Relaxed structures from a DFT study of gaseous NHCl; name: chlorohydridonitrogen

They can include metastable forms and fragments. An ion may have rearranged or come apart. Learned potentials proposed many of the starting structures.

The neutral form of NHCl (1 Cl, 1 H and 1 N atoms, doublet), relaxed in ωB97X-D3(BJ):
3
pbc="F F F"
N -0.358 0.347 -0.298
H -0.674 0.216 0.672
Cl 1.032 -0.564 -0.374

The cation of NHCl (1 Cl, 1 H and 1 N atoms, charge +1, triplet), relaxed in ωB97X-D3(BJ):
3
pbc="F F F"
N -0.233 0.195 -0.184
H -0.829 0.345 0.647
Cl 1.063 -0.54 -0.463

The anion of NHCl (1 Cl, 1 H and 1 N atoms, charge -1, singlet), relaxed in ωB97X-D3(BJ):
3
pbc="F F F"
N -0.436 0.405 -0.258
H -0.624 0.183 0.727
Cl 1.059 -0.588 -0.469
